Relaxed structures: amorphous SiO2/HfO2 with an oxide layer of 75% Ba and 25% Ac

Each slab has the added oxide between SiO2 below and HfO2 above. Learned potentials melted, quenched and relaxed it. DFT then relaxed only its middle, for up to 12 steps.

A slab (Ac2Ba6Hf24O105Si24), relaxed in r2SCAN:
161
Lattice="10.5 0 0 0 10.5 0 0 0 30" pbc="T T F"
O 8.038 7.598 5.371
O 9.515 9.741 5.394
O 1.297 8.131 5.456
O 1.598 0.231 5.621
O 1.614 5.299 5.574
O 8.597 4.931 5.756
O 6.602 9.758 5.85
O 2.584 2.646 5.87
Si 8.099 9.102 6.001
Si 0.568 9.525 5.954
O 4.185 0.449 6.331
Si 8.619 6.443 6.335
Si 1.216 6.733 6.297
O 0.085 3.268 6.368
Si 1.607 3.85 6.378
Si 2.69 1.112 6.453
O 10.165 6.702 6.736
Si 9.147 3.828 6.832
O 7.977 2.748 6.998
Si 5.559 10.349 6.989
O 2.138 6.81 7.632
O 8.351 9.051 7.612
O 0.426 9.484 7.58
O 6.371 1.012 7.737
O 7.773 6.522 7.707
O 2.039 4.202 7.897
O 2.243 1.185 8.023
O 9.152 0.88 8.198
Si 7.746 1.691 8.193
O 5.19 9.317 8.221
O 9.245 4.48 8.34
Si 9.56 9.828 8.368
Si 2.451 5.575 8.645
O 4.319 2.924 8.82
Si 8.066 5.465 8.888
O 4.051 5.562 8.89
O 6.657 4.666 8.967
Si 3.235 1.749 9.296
Si 5.056 4.342 9.333
O 7.489 2.178 9.71
O 4.048 0.485 9.82
Si 5.046 9.721 9.805
O 9.795 9.733 9.943
O 1.68 5.507 10.051
O 8.644 6.001 10.275
O 6.458 10.288 10.435
O 0.941 7.898 10.535
O 2.311 2.165 10.584
Ba 10.136 2.715 10.576
O 4.435 8.475 10.586
O 5.033 4.223 10.908
Si 7.094 1.188 11.017
Si 10.402 8.932 11.215
Si 1.478 6.56 11.284
O 8.44 1.018 11.817
Si 9.067 6.492 11.786
O 9.109 8.118 11.831
O 5.961 1.954 11.886
O 5.528 6.643 12.013
O 0.117 6.007 12.062
O 2.852 6.867 12.06
Si 4.315 7.767 12.082
Si 5.203 3.345 12.234
Si 2.29 2.365 12.322
O 0.638 9.698 12.377
O 0.981 3.229 12.505
O 3.734 2.957 12.73
O 7.976 5.924 12.788
O 2.177 1.006 13.192
Si 6.359 5.919 13.217
O 6.042 4.268 13.251
O 4.416 8.753 13.288
Ba 7.906 9.966 13.932
Si 1.105 10.392 13.851
O 10.221 0.413 14.454
O 6.017 6.499 14.624
Ba 9.777 3.142 14.813
O 1.937 9.585 14.95
O 7.544 1.501 15.205
Ba 4.139 0.935 15.451
O 3.665 3.272 15.614
Ba 3.433 7.328 15.584
O 8.597 5.088 15.913
O 1.657 5.568 16.204
Ac 6.311 4.536 16.299
O 0.742 2.734 16.762
Hf 2.364 3.899 16.928
O 6.151 9.93 16.964
Hf 7.283 1.068 17.122
O 5.763 2.307 17.253
O 4.827 6.125 17.266
Ba 0.39 9.815 17.412
Ac 10.098 5.882 17.695
O 9.08 1.06 18.086
O 8.894 3.882 18.496
O 1.276 7.698 18.496
O 3.621 3.737 18.556
O 1.363 1.031 18.741
O 1.119 4.271 18.786
O 6.753 7.798 18.806
Hf 10.456 2.546 18.895
O 6.262 4.431 18.937
Hf 5.572 9.552 18.976
O 4.141 0.562 19.129
O 6.672 0.867 19.12
Hf 5.266 6.314 19.17
Hf 5.17 2.523 19.313
O 4.119 8.215 19.267
O 8.95 6.12 19.947
O 9.058 9.441 20.076
Hf 7.884 4.285 20.242
Hf 2.281 7.635 20.187
Hf 2.485 4.271 20.34
O 3.668 5.933 20.256
Hf 8.147 0.683 20.448
Hf 2.511 0.899 20.351
Hf 7.976 7.765 20.437
O 9.118 2.42 20.506
O 3.759 2.578 20.747
O 1.211 2.547 20.77
O 6.55 2.672 20.837
O 1.718 9.539 20.777
O 6.511 9.507 20.825
O 1.265 5.998 20.871
O 6.56 6.098 20.862
O 2.482 0.79 22.475
O 7.733 0.789 22.479
O 2.48 4.29 22.477
O 7.732 4.289 22.481
O 2.483 7.79 22.474
O 7.734 7.788 22.48
O 5.205 0.79 22.672
O 10.454 0.789 22.668
O 5.202 4.287 22.671
O 10.452 4.29 22.672
O 5.207 7.788 22.671
O 10.454 7.79 22.671
Hf 1.068 2.541 22.958
Hf 6.32 2.54 22.964
Hf 1.068 6.041 22.958
Hf 6.319 6.037 22.962
Hf 1.07 9.54 22.956
Hf 6.32 9.539 22.961
Hf 3.732 0.788 24.061
Hf 8.985 0.788 24.062
Hf 3.731 4.287 24.062
Hf 8.982 4.289 24.065
Hf 3.733 7.788 24.058
Hf 8.983 7.789 24.064
O 2.437 2.541 24.433
O 7.689 2.541 24.439
O 2.436 6.044 24.432
O 7.687 6.04 24.438
O 2.438 9.542 24.431
O 7.688 9.542 24.436
O 4.879 2.538 24.488
O 10.13 2.538 24.485
O 4.877 6.037 24.484
O 10.13 6.04 24.486
O 4.879 9.537 24.484
O 10.131 9.539 24.484

A slab (Ac2Ba6Hf24O105Si24), relaxed in r2SCAN:
161
Lattice="10.5 0 0 0 10.5 0 0 0 30" pbc="T T F"
O 3.55 8.438 5.294
O 6.117 7.909 5.356
O 8.722 7.001 5.527
O 0.806 8.001 5.489
O 2.307 5.9 5.736
Si 2.321 7.546 5.917
O 5.354 0.035 5.954
O 6.654 5.325 5.997
Si 4.986 8.916 5.981
Si 7.18 6.887 6.087
O 6.625 2.439 6.358
Si 10.06 7.42 6.393
O 7.717 10.283 6.822
Si 6.469 0.862 6.878
O 0.992 3.598 6.929
Si 6.401 3.985 6.939
Si 1.484 5.181 6.984
O 0.138 6.085 7.154
O 9.618 8.591 7.445
O 4.889 4.062 7.509
O 2.421 7.739 7.531
O 7.299 7.582 7.572
O 4.834 8.659 7.587
Si 8.091 9.01 7.809
O 7.447 4.266 8.139
O 2.571 5.163 8.21
Si 1.266 2.675 8.264
O 0.709 1.144 8.377
Si 3.432 8.661 8.382
O 2.777 10.134 8.374
O 6.251 1.048 8.503
O 2.889 2.609 8.455
Si 3.678 4.028 8.575
Si 1.526 0.079 9.339
O 7.964 9.62 9.277
O 0.626 3.649 9.381
Si 6.748 0.092 9.834
Si 7.46 4.125 9.775
O 3.549 8.115 9.931
O 0.735 9.367 9.919
O 3.89 4.403 10.124
O 5.637 9.412 10.15
O 8.696 3.177 10.28
Ba 1.142 7.016 10.275
O 2.248 1.032 10.473
O 6.184 3.484 10.547
O 7.625 5.608 10.459
Si 10.202 3.632 10.673
O 7.013 0.931 11.114
O 10.015 5.17 11.143
Si 4.548 8.776 11.117
Si 4.77 3.743 11.298
Si 3.149 0.99 11.785
O 4.191 2.303 11.836
O 0.495 2.865 11.812
Si 8.593 5.741 11.767
O 3.858 10.024 11.941
O 4.955 7.538 12.084
O 8.95 7.234 12.248
O 4.909 4.841 12.48
O 9.854 0.998 12.944
O 1.026 6.631 12.858
O 8.183 4.859 13.041
O 2.134 1.176 13.051
Si 0.677 1.955 13.139
Ba 7.397 2.248 13.118
Si 4.973 6.348 13.248
Si 10.211 7.386 13.335
O 10.438 8.99 13.539
Si 9.511 10.282 13.988
O 7.903 10.066 14.096
O 6.279 6.337 14.21
O 3.767 6.476 14.279
O 0.692 2.847 14.43
O 9.717 6.762 14.793
Hf 8.037 5.635 15.012
Ba 1.809 5.186 15.076
O 10.161 0.242 15.357
O 5.575 9.393 15.395
O 6.528 1.407 15.472
Si 6.94 10.298 15.499
O 8.456 3.917 15.684
Ba 3.943 1.046 16.087
Ac 4.91 7.4 16.517
Ba 0.305 8.578 16.561
Ac 0.187 2.016 16.743
O 7.191 6.197 16.732
O 2.468 3.086 16.831
O 7.85 9.84 16.765
O 2.423 6.689 17.01
O 1.758 0.014 17.221
Ba 7.241 3.139 17.746
O 6.179 0.971 18.444
O 9.006 1.172 18.549
O 3.978 4.928 18.631
O 8.979 5.083 18.624
O 6.431 8.344 18.569
Hf 7.808 6.723 18.738
O 9.094 8.317 18.667
O 3.807 8.439 18.685
O 3.632 1.341 18.777
Hf 2.66 3.229 18.804
Hf 7.604 10.092 18.805
O 1.298 8.318 18.886
O 1.31 4.748 19.067
Hf 2.384 6.557 19.058
Hf 2.414 10.072 19.067
O 1.012 2.119 19.176
O 6.243 6.325 19.982
O 6.089 3.14 20.08
Hf 5.134 1.28 20.185
Hf 10.13 5.002 20.244
Hf 5.125 8.356 20.232
Hf 10.056 1.331 20.271
Hf 10.328 8.392 20.318
Hf 5.017 4.773 20.362
O 0.906 10.222 20.4
O 6.258 10.05 20.491
O 0.894 6.64 20.563
O 3.579 3.186 20.735
O 9.268 3.164 20.749
O 3.724 6.652 20.713
O 8.868 6.68 20.703
O 3.746 10.075 20.727
O 8.878 10.082 20.678
O 4.861 1.386 22.401
O 10.11 1.383 22.399
O 4.862 4.875 22.399
O 10.11 4.88 22.398
O 4.864 8.376 22.395
O 10.117 8.378 22.398
O 2.331 1.379 22.59
O 7.582 1.38 22.593
O 2.332 4.877 22.59
O 7.583 4.878 22.595
O 2.337 8.379 22.597
O 7.587 8.377 22.587
Hf 3.451 3.129 22.881
Hf 8.7 3.129 22.881
Hf 3.451 6.627 22.877
Hf 8.703 6.628 22.881
Hf 3.448 10.13 22.88
Hf 8.7 10.13 22.875
Hf 0.862 1.379 23.984
Hf 6.113 1.378 23.986
Hf 0.865 4.878 23.984
Hf 6.114 4.877 23.987
Hf 0.863 8.377 23.986
Hf 6.116 8.376 23.979
O 4.82 6.629 24.349
O 2.011 3.126 24.407
O 4.818 3.136 24.36
O 7.262 3.125 24.411
O 10.069 3.136 24.357
O 2.013 6.626 24.407
O 7.263 6.63 24.407
O 10.071 6.63 24.356
O 2.007 10.13 24.409
O 4.817 10.131 24.35
O 7.258 10.126 24.4
O 10.064 10.132 24.352

A slab (Ac2Ba6Hf24O105Si24), relaxed in r2SCAN:
161
Lattice="10.5 0 0 0 10.5 0 0 0 30" pbc="T T F"
O 10.174 3.996 5.347
O 0.719 6.55 5.415
O 10.313 9.225 5.508
O 7.575 3.194 5.649
O 9.475 1.37 5.739
O 2.319 4.42 5.726
O 6.128 1.006 5.825
O 4.923 3.544 6
Si 0.816 5 5.979
Si 9.132 2.937 6.056
Si 0.765 8.012 6.119
O 2.261 8.677 6.179
Si 6.217 2.586 6.326
O 4.152 6.164 6.268
Si 10.264 0.127 6.392
O 5.412 8.695 6.402
Si 3.755 4.588 6.498
O 3.888 0.28 6.579
O 1.303 0.606 6.608
Si 5.433 10.312 6.72
Si 2.505 10.096 6.981
Si 4.936 7.294 7.144
O 0.504 5.069 7.577
O 6.242 6.45 7.591
O 9.269 3.171 7.66
O 0.287 7.834 7.663
O 9.679 10.195 7.855
O 6.409 2.52 7.952
O 8.171 8.088 8.013
O 3.454 4.271 8.062
O 6.099 10.469 8.202
Si 9.75 4.507 8.445
O 4.032 7.667 8.448
Si 9.619 8.668 8.413
O 8.523 5.543 8.571
Si 7.463 6.754 8.584
O 2.544 9.824 8.573
Si 6.594 1.3 9.013
O 1.948 2.646 9.539
Si 2.943 3.887 9.549
Si 3.291 8.674 9.476
O 8.084 1.295 9.582
Ac 10.452 1.341 9.991
O 10.139 4.145 9.971
O 10.053 8.796 9.975
O 2.089 5.17 10.146
O 6.92 7.03 10.069
O 5.462 1.324 10.199
O 4.476 9.309 10.34
O 2.092 8.044 10.361
O 4.253 3.864 10.567
Si 4.495 0.306 11.036
Si 0.722 4.984 10.964
Si 0.617 8.021 10.999
O 0.093 6.495 11.158
O 3.016 0.765 11.302
O 4.509 6.39 11.392
Si 6.109 6.757 11.433
Si 4.777 4.78 11.802
O 6.457 5.181 11.926
O 0.737 4.168 12.313
O 10.046 1.254 12.359
O 6.418 7.963 12.435
O 0.552 8.838 12.375
O 7.88 10.144 12.428
O 5.275 0.007 12.457
Si 6.463 9.523 12.95
Ba 2.194 2.113 13.131
O 4.303 4.211 13.211
Si 8.913 0.571 13.295
Ba 8.982 4.121 13.539
Si 0.56 9.218 13.977
O 8.179 1.685 14.177
O 9.607 9.945 14.339
O 1.738 10.172 14.426
O 6.343 9.508 14.54
O 0.54 7.784 14.754
Ba 5.911 2.362 15.139
O 0.341 5.155 15.196
Ba 3.198 5.076 15.346
O 3.125 2.657 15.537
Si 10.444 6.619 15.718
O 8.829 6.886 15.975
O 8.246 4.08 16.1
Ac 7.561 9.289 16.432
Ba 2.992 0.366 16.529
O 5.621 4.385 16.817
O 5.81 0.57 17.067
Hf 7.494 5.538 17.067
O 0.769 6.773 17.147
O 6.239 7.203 17.133
Ba 0.099 3.667 17.494
O 1.469 1.647 18.442
O 9.117 5.939 18.512
O 9.227 1.664 18.588
O 9.295 9.143 18.648
O 4.038 2.12 18.656
Hf 5.133 3.895 18.659
O 4.034 5.753 18.675
O 4.099 9.129 18.7
O 1.352 9.214 18.658
Hf 0.101 7.533 18.844
O 6.601 9.225 18.776
Hf 5.507 0.545 19.036
Hf 5.375 7.502 18.955
O 6.703 5.166 19.065
Hf 0.182 0.318 19.164
O 6.51 2.477 19.21
O 1.708 3.982 19.871
Hf 2.65 2.142 20.131
O 1.603 7.163 20.11
Hf 8.166 2.039 20.221
Hf 2.779 9.137 20.228
Hf 2.847 5.556 20.298
Hf 8.176 5.74 20.293
Hf 7.963 9.136 20.281
O 6.856 7.371 20.394
O 6.926 0.39 20.533
O 1.579 0.385 20.638
O 4.094 0.368 20.659
O 4.188 3.909 20.69
O 8.999 3.886 20.669
O 4.1 7.434 20.733
O 9.418 7.412 20.693
O 9.405 0.317 20.779
O 2.947 2.141 22.379
O 8.198 2.143 22.384
O 2.939 5.627 22.382
O 8.189 5.627 22.384
O 2.946 9.131 22.381
O 8.198 9.131 22.382
O 0.222 2.133 22.574
O 5.473 2.136 22.577
O 0.215 5.63 22.578
O 5.465 5.635 22.583
O 0.222 9.128 22.571
O 5.468 9.132 22.578
Hf 4.357 0.386 22.866
Hf 9.608 0.38 22.864
Hf 4.351 3.884 22.869
Hf 9.598 3.88 22.87
Hf 4.351 7.383 22.869
Hf 9.603 7.379 22.867
Hf 1.689 2.132 23.962
Hf 6.94 2.135 23.966
Hf 1.684 5.628 23.966
Hf 6.935 5.633 23.97
Hf 1.688 9.128 23.962
Hf 6.938 9.133 23.964
O 2.98 0.384 24.33
O 8.231 0.385 24.331
O 2.975 3.881 24.34
O 8.225 3.884 24.345
O 2.976 7.38 24.337
O 8.228 7.381 24.335
O 0.541 0.378 24.389
O 5.791 0.384 24.392
O 0.534 3.879 24.396
O 5.784 3.884 24.398
O 0.537 7.381 24.394
O 5.787 7.387 24.399

A slab (Ac2Ba6Hf24O105Si24), relaxed in r2SCAN:
161
Lattice="10.5 0 0 0 10.5 0 0 0 30" pbc="T T F"
O 3.506 0.895 5.254
O 6.03 0.002 5.381
O 0.724 1.404 5.404
O 8.492 1.073 5.482
O 3.828 8.836 5.693
Si 4.524 10.298 5.917
Si 2.151 1.126 6.137
Si 7.138 0.727 6.327
Si 9.848 1.529 6.261
O 7.426 4.479 6.31
O 1.508 7.546 6.254
O 4.62 3.964 6.366
O 1.972 4.996 6.463
O 9.909 5.659 6.544
O 9.697 3.078 6.668
Si 2.565 8.672 6.737
O 6.497 2.115 6.897
Si 0.924 6.165 6.928
O 1.912 10.171 6.858
O 2.488 2.455 7.032
Si 6.124 3.7 6.969
Si 3.104 3.962 7.033
Si 8.919 4.444 7.016
O 7.571 10.186 7.51
O 4.598 0.019 7.555
O 9.974 0.565 7.574
O 3.237 8.404 8.211
Si 8.942 10.105 8.392
O 6.092 4.233 8.512
O 3.309 4.565 8.498
O 0.801 6.593 8.497
O 8.658 4.427 8.634
O 9.435 8.549 8.627
Si 4.135 9.627 8.84
Si 10.393 7.53 9.437
Si 7.326 3.91 9.534
O 5.46 9.236 9.668
Ba 10.306 2.655 9.785
O 9.056 0.176 9.889
O 7.656 2.435 9.861
O 3.138 10.386 9.896
O 4.298 2.675 10.139
Si 3.352 4.048 10.057
O 0.85 8.445 10.364
O 9.606 6.568 10.474
O 1.934 3.712 10.648
O 7.246 4.874 10.854
O 4.125 5.096 11.066
O 1.008 1.008 11.186
Si 5.85 9.636 11.218
Si 2.358 0.228 11.273
O 5.764 0.789 11.368
Si 8.709 10.403 11.449
Si 4.69 1.949 11.517
O 7.444 9.419 11.46
Si 9.866 6.113 12.009
Si 0.647 8.692 11.951
O 8.624 1.356 12.131
O 3.39 1.149 12.193
O 4.973 8.89 12.273
O 2.038 9.444 12.337
O 9.833 9.563 12.278
O 10.4 4.68 12.366
Si 7.324 5.043 12.451
O 4.981 3.113 12.65
Si 4.498 4.755 12.608
O 0.37 7.265 12.708
O 8.414 6.22 12.811
O 5.884 5.51 13.021
Ba 1.457 2.919 13.199
O 7.763 3.679 13.245
Si 8.332 2.157 13.508
O 3.362 4.932 13.711
O 7.044 1.417 14.244
Ba 4.041 9.805 14.229
O 9.587 2.074 14.476
Ba 10.192 5.846 15.196
O 3.926 2.183 15.346
Hf 5.817 2.619 15.283
O 6.128 4.458 15.885
O 5.886 9.304 15.922
Ba 8.369 0.123 16.157
Ba 3.55 5.326 16.184
O 1.027 3.622 16.275
O 2.241 9.864 16.437
O 1.552 7.023 16.59
O 8.951 4.173 16.88
O 6.333 1.755 16.968
O 8.58 6.948 17.015
Ac 2.453 1.651 17.169
Si 10.242 3.264 17.243
Hf 7.207 5.412 17.316
O 5.579 6.674 17.368
O 10.156 1.63 17.461
Hf 5.475 8.673 17.615
Hf 1.667 8.552 17.69
O 10.322 9.199 18.287
O 4.764 0.048 18.451
O 7.197 8.977 18.582
O 4.005 3.022 18.656
O 6.772 3.848 18.659
O 3.52 8.265 18.659
O 0.29 3.617 18.77
Hf 5.87 1.965 18.918
Hf 8.963 7.726 18.865
O 7.597 6.249 19.33
O 2.092 0.564 19.44
O 7.673 1.061 19.544
O 10.34 6.539 19.631
Ac 10.229 0.789 19.9
O 2.401 5.681 19.908
Hf 3.677 10.198 20.231
Hf 3.675 4.091 20.299
Hf 0.314 4.786 20.324
O 5.037 5.736 20.347
Hf 7.032 4.748 20.414
Hf 3.636 7.171 20.382
Hf 6.923 9.924 20.395
O 5.311 0.797 20.693
O 8.73 8.971 20.729
O 8.928 3.889 20.843
O 5.225 8.634 20.795
O 5.514 3.325 20.877
O 1.872 3.388 20.926
O 2.284 8.63 20.895
O 0.156 4.765 22.5
O 3.641 4.766 22.5
O 7.146 4.765 22.496
O 0.154 10.017 22.504
O 3.65 10.015 22.508
O 7.153 10.016 22.509
O 0.155 2.239 22.703
O 3.653 2.239 22.701
O 7.157 2.24 22.698
O 0.149 7.491 22.695
O 3.648 7.49 22.701
O 7.15 7.489 22.692
Hf 1.903 3.357 22.988
Hf 5.403 3.355 22.982
Hf 8.906 3.354 22.985
Hf 1.899 8.607 22.989
Hf 5.4 8.607 22.992
Hf 8.901 8.607 22.988
Hf 0.155 0.768 24.092
Hf 3.654 0.77 24.091
Hf 7.155 0.772 24.091
Hf 0.149 6.021 24.085
Hf 3.646 6.017 24.085
Hf 7.148 6.02 24.081
O 1.906 1.919 24.519
O 5.407 1.919 24.511
O 8.904 1.92 24.518
O 1.9 4.727 24.462
O 5.396 4.726 24.451
O 8.899 4.729 24.452
O 1.895 7.169 24.515
O 5.401 7.167 24.513
O 8.896 7.169 24.512
O 1.902 9.976 24.463
O 5.403 9.977 24.465
O 8.908 9.976 24.462

A slab (Ac2Ba6Hf24O105Si24), relaxed in r2SCAN:
161
Lattice="10.5 0 0 0 10.5 0 0 0 30" pbc="T T F"
O 4.682 3.587 5.398
O 3.889 1.062 5.482
O 7.399 4.626 5.51
O 5.248 6.187 5.476
O 4.439 8.883 5.572
O 2.062 2.992 5.835
O 0.279 1.008 5.915
Si 5.783 4.693 5.893
Si 3.622 2.554 6.121
O 9.86 3.636 6.086
O 9.553 6.292 6.244
O 8.658 9.953 6.171
Si 5.192 7.603 6.27
Si 4.602 10.347 6.279
O 6.201 0.14 6.447
Si 0.587 2.57 6.407
Si 8.778 4.847 6.41
O 6.732 8.081 6.547
O 0.325 8.695 6.682
Si 10.162 10.208 6.712
Si 7.301 9.563 6.95
Si 10.303 7.266 7.336
O 5.727 4.439 7.486
O 4.367 7.405 7.641
O 3.867 2.398 7.741
O 4.069 10.345 7.825
O 0.714 2.523 8.022
O 8.222 4.952 7.957
O 1.017 6.368 7.952
O 10.142 0.188 8.266
Si 6.739 4.906 8.643
O 9.318 7.638 8.58
O 7.586 9.566 8.552
Si 4.22 1.172 8.767
Si 10.347 1.604 9.034
O 8.944 2.411 9.148
Si 4.479 6.776 9.114
O 5.676 1.375 9.421
O 3.161 5.863 9.389
O 5.909 6.066 9.358
Si 1.632 6.496 9.484
Si 8.453 8.633 9.589
O 3.147 1.176 9.922
O 6.973 3.929 9.937
O 1.727 8.035 10.096
O 4.51 7.883 10.249
Si 8.017 2.769 10.396
O 0.338 1.309 10.543
O 0.902 5.61 10.634
O 7.667 7.669 10.554
O 9.3 9.645 10.566
Si 5.867 0.988 11.014
O 7.424 1.458 11.085
O 5.873 9.888 11.218
Ba 3.195 3.215 11.284
Si 10.168 0.128 11.484
Si 1.961 8.587 11.636
Si 4.911 8.682 11.563
O 8.802 3.395 11.697
O 4.983 1.67 12.125
Ac 7.706 5.916 12.073
O 3.424 9.175 12.091
O 0.878 9.709 12.099
Si 0.899 5.85 12.31
O 1.818 7.25 12.567
O 9.406 0.915 12.686
O 5.595 7.762 12.725
O 9.951 6.247 12.81
O 5.702 4.636 12.86
O 1.757 4.704 13.015
Si 8.783 2.41 13.073
O 7.22 2.499 13.691
Si 5.949 3.546 14.007
O 9.671 3.085 14.168
Si 6.439 8.11 14.214
O 7.007 9.579 14.229
Ba 3.776 6.044 14.285
O 7.576 6.976 14.277
O 4.518 2.872 14.472
Ba 4.845 0.289 14.642
Ba 9.78 8.078 15.089
O 5.324 7.809 15.322
O 6.254 4.253 15.484
Ba 1.196 3.484 15.612
O 10.411 5.916 16.113
Ba 8.369 2.713 16.372
O 3.35 4.797 16.475
O 3.283 1.599 16.64
Hf 4.648 3.116 16.576
O 10.427 1.321 16.683
O 6.088 1.602 16.751
Ac 6.649 6.381 17.207
O 8.797 7.645 17.633
Hf 10.206 6.106 18.037
O 5.181 4.349 18.126
O 8.533 4.8 18.101
O 1.571 7.075 18.114
O 4.559 7.07 18.086
O 1.452 9.741 18.145
O 4.882 9.772 18.136
O 1.237 4.513 18.197
O 8.36 10.39 18.325
Hf 3.138 0.441 18.353
Hf 3.087 5.78 18.394
Hf 10.4 0.652 18.476
Hf 6.423 0.615 18.579
O 4.566 1.702 19.127
O 1.724 1.64 19.153
O 6.992 2.376 19.405
O 9.837 2.404 19.355
O 6.752 7.577 19.475
Hf 8.471 8.649 19.596
Hf 4.857 8.365 19.722
Hf 1.182 3.416 19.818
Hf 8.404 3.787 19.831
O 10.127 7.421 19.801
Hf 1.448 8.405 19.775
Hf 5.165 3.436 19.87
O 3.184 4.372 20.061
O 3.13 7.213 20.111
O 3.179 9.826 20.191
O 10.217 9.918 20.234
O 10.169 4.757 20.322
O 6.566 9.979 20.269
O 6.663 4.748 20.352
O 1.411 3.488 21.922
O 4.91 3.488 21.921
O 8.405 3.489 21.924
O 1.421 8.738 21.918
O 4.922 8.738 21.923
O 8.416 8.74 21.919
O 1.414 0.767 22.112
O 4.915 0.766 22.119
O 8.414 0.77 22.116
O 1.415 6.016 22.116
O 4.917 6.017 22.118
O 8.416 6.017 22.117
Hf 3.165 4.904 22.403
Hf 6.664 4.902 22.406
Hf 10.164 4.904 22.405
Hf 3.164 10.153 22.402
Hf 6.665 10.153 22.405
Hf 10.164 10.155 22.398
Hf 1.411 2.239 23.505
Hf 4.911 2.241 23.507
Hf 8.411 2.24 23.509
Hf 1.418 7.491 23.504
Hf 4.919 7.49 23.508
Hf 8.418 7.49 23.506
O 3.159 1.095 23.928
O 6.663 1.093 23.933
O 10.163 1.092 23.929
O 3.16 3.538 23.879
O 6.654 3.535 23.882
O 10.157 3.535 23.878
O 3.166 6.347 23.928
O 6.669 6.343 23.933
O 10.168 6.344 23.932
O 3.169 8.789 23.879
O 6.67 8.787 23.881
O 10.167 8.786 23.871

A slab (Ac2Ba6Hf24O105Si24), relaxed in r2SCAN:
161
Lattice="10.5 0 0 0 10.5 0 0 0 30" pbc="T T F"
O 6.951 3.549 5.292
O 6.337 0.711 5.362
O 8.089 6.135 5.617
O 4.456 2.57 5.662
O 9.718 8.455 5.674
Si 6.037 2.273 5.803
O 7.079 8.586 5.844
O 1.895 8.942 5.826
O 0.237 0.528 5.969
Si 8.378 7.651 6.209
O 2.039 2.406 6.299
Si 7.242 4.876 6.264
Si 0.393 9.435 6.268
O 4.548 9.423 6.333
Si 6.135 9.835 6.283
O 3.613 6.975 6.353
O 5.799 5.492 6.658
Si 3.227 8.515 6.681
O 9.952 2.892 6.79
Si 0.662 1.818 6.875
Si 3.451 2.865 6.918
O 3.433 4.455 7.2
Si 4.321 5.8 7.224
O 6.229 2.314 7.401
O 8.01 4.345 7.609
O 8.595 7.397 7.797
O 6.647 10.227 7.78
O 0.296 9.447 7.881
Si 8.977 3.139 8.072
O 3.767 2.085 8.335
O 2.76 8.645 8.255
Si 6.831 1.205 8.401
O 0.946 1.65 8.486
O 8.358 1.677 8.504
O 4.397 6.359 8.72
Si 1.286 8.733 8.942
O 0.512 7.299 9.119
Si 9.346 7.418 9.188
O 9.862 3.404 9.448
O 5.96 1.416 9.754
Si 4.312 1.641 9.775
Si 0.351 2.162 9.903
O 8.716 8.726 9.89
O 9.01 6.131 10.087
Si 5.095 6.478 10.188
O 3.603 0.355 10.321
O 6.472 5.588 10.423
O 1.233 9.393 10.438
O 5.384 7.984 10.511
O 10.122 0.946 10.689
O 4.074 2.842 10.869
O 1.432 2.798 10.951
O 4.003 5.787 11.186
Si 7.836 5.915 11.241
Si 8.217 8.892 11.443
Si 0.258 10.178 11.517
Ba 0.602 5.609 11.837
O 7.243 10.077 11.757
Si 2.805 2.78 11.877
O 7.765 7.399 12.007
Ac 4.853 9.717 11.98
O 9.68 9.143 12.142
O 8.48 4.863 12.229
O 2.724 4.206 12.67
Si 4.107 5.172 12.695
O 0.847 0.315 12.861
O 2.986 1.597 12.949
Ba 7.243 2.561 13.001
O 5.313 4.314 13.227
O 3.845 6.458 13.656
O 2.906 9.495 13.663
Si 2.165 0.443 13.801
O 0.893 7.143 13.839
O 5.442 0.471 14.011
Hf 2.608 7.614 14.632
O 9.004 2.464 14.833
Ba 8.878 6.926 14.75
O 7.613 4.702 15.242
O 1.89 0.805 15.326
Si 8.853 3.789 15.746
Hf 5.161 10.202 15.737
O 10.2 4.756 15.82
O 6.97 9.388 15.894
Ba 5.13 4.451 15.954
O 4.026 8.555 15.954
O 2.493 6.491 16.267
O 2.561 3.595 16.437
Ba 9.676 0.531 16.51
O 4.561 1.248 16.826
O 9.27 8.089 17.062
Hf 2.621 1.751 17.168
Hf 1.302 4.98 17.168
O 8.524 3.246 17.283
O 5.49 6.268 17.753
Hf 3.7 7.438 17.849
Hf 7.243 8.793 17.769
O 1.029 0.979 18.123
O 2.287 8.714 18.285
O 0.656 3.59 18.429
O 5.387 9.017 18.442
O 10.09 5.89 18.464
O 8.036 10.36 18.481
O 2.506 5.765 18.644
Si 9.513 7.408 18.555
O 3.04 2.285 19.04
Hf 9.158 3.955 19
O 7.916 7.253 18.976
O 10.23 8.496 19.534
Hf 6.075 5.996 19.703
O 7.377 4.446 19.763
Hf 1.203 2.179 19.9
Ba 5.336 2.167 19.907
O 4.172 7.244 19.918
O 9.563 2.286 19.958
Hf 1.781 9.042 20.131
O 4.651 4.665 20.213
O 3.507 10.009 20.463
Hf 2.871 5.549 20.604
Hf 5.176 9.056 20.586
Ac 8.979 10.426 20.721
O 0.99 0.332 20.908
O 6.48 0.089 21.006
O 1.672 3.904 20.984
O 1.757 7.265 21.064
O 6.434 7.437 21.08
O 5.11 2.078 22.699
O 10.361 2.078 22.692
O 5.111 5.578 22.7
O 10.361 5.579 22.694
O 5.112 9.077 22.699
O 10.362 9.077 22.695
O 2.389 2.073 22.895
O 7.637 2.073 22.895
O 2.389 5.573 22.893
O 7.637 5.574 22.894
O 2.39 9.073 22.891
O 7.639 9.072 22.895
Hf 1.277 0.323 23.178
Hf 6.526 0.322 23.184
Hf 1.276 3.823 23.177
Hf 6.525 3.824 23.183
Hf 1.276 7.323 23.177
Hf 6.525 7.323 23.183
Hf 3.861 2.072 24.284
Hf 9.114 2.073 24.278
Hf 3.861 5.572 24.283
Hf 9.113 5.573 24.279
Hf 3.861 9.072 24.282
Hf 9.114 9.071 24.281
O 10.408 3.824 24.65
O 2.716 0.323 24.706
O 5.157 0.325 24.656
O 7.968 0.323 24.707
O 10.408 0.327 24.651
O 2.716 3.824 24.705
O 5.157 3.825 24.657
O 7.968 3.824 24.705
O 2.715 7.323 24.704
O 5.157 7.326 24.657
O 7.968 7.322 24.708
O 10.409 7.326 24.652
